Relaxed structures: HfTiRh6

In HfTiRh6, one Hf atom in 4 was replaced by Na or Mn. All runs used one cell of 32 atoms, in which the atoms and the lattice relaxed.

Na substituting for Hf in HfTiRh6 (P4/mmm), 1 in 4, relaxed in r2SCAN:
{"group": "I4/mmm", "cell": {"a": 7.75, "c": 15.389}, "sites": [["Hf", "2b", 0, 0, 0.5], ["Hf", "4e", 0, 0, 0.2494], ["Na", "2a", 0, 0, 0], ["Rh", "8f", 0.25, 0.25, 0.25], ["Rh", "8h", 0.2496, 0.2496, 0.5], ["Rh", "16n", 0, 0.2557, 0.3749], ["Rh", "16n", 0, 0.2584, 0.1255], ["Ti", "4c", 0, 0.5, 0], ["Ti", "4d", 0, 0.5, 0.25]]}

Na substituting for Hf in HfTiRh6 (P4/mmm), 1 in 4, relaxed in PBEsol:
{"group": "I4/mmm", "cell": {"a": 7.709, "c": 15.305}, "sites": [["Hf", "2b", 0, 0, 0.5], ["Hf", "4e", 0, 0, 0.2494], ["Na", "2a", 0, 0, 0], ["Rh", "8f", 0.25, 0.25, 0.25], ["Rh", "8h", 0.2497, 0.2497, 0.5], ["Rh", "16n", 0, 0.2558, 0.3749], ["Rh", "16n", 0, 0.2583, 0.1254], ["Ti", "4c", 0, 0.5, 0], ["Ti", "4d", 0, 0.5, 0.25]]}

Mn substituting for Hf in HfTiRh6 (P4/mmm), 1 in 4, spin-polarized, relaxed in r2SCAN:
{"group": "I4/mmm", "cell": {"a": 7.717, "c": 15.409}, "sites": [["Hf", "2b", 0, 0, 0.5], ["Hf", "4e", 0, 0, 0.2511], ["Mn", "2a", 0, 0, 0], ["Rh", "8f", 0.25, 0.25, 0.25], ["Rh", "8h", 0.2452, 0.2452, 0], ["Rh", "16n", 0, 0.252, 0.1234], ["Rh", "16n", 0, 0.2565, 0.3755], ["Ti", "4c", 0, 0.5, 0], ["Ti", "4d", 0, 0.5, 0.25]]}

Mn substituting for Hf in HfTiRh6 (P4/mmm), 1 in 4, spin-polarized, relaxed in PBEsol:
{"group": "I4/mmm", "cell": {"a": 7.66, "c": 15.321}, "sites": [["Hf", "2b", 0, 0, 0.5], ["Hf", "4e", 0, 0, 0.2523], ["Mn", "2a", 0, 0, 0], ["Rh", "8f", 0.25, 0.25, 0.25], ["Rh", "8h", 0.243, 0.243, 0], ["Rh", "16n", 0, 0.2489, 0.1224], ["Rh", "16n", 0, 0.2575, 0.3758], ["Ti", "4c", 0, 0.5, 0], ["Ti", "4d", 0, 0.5, 0.25]]}
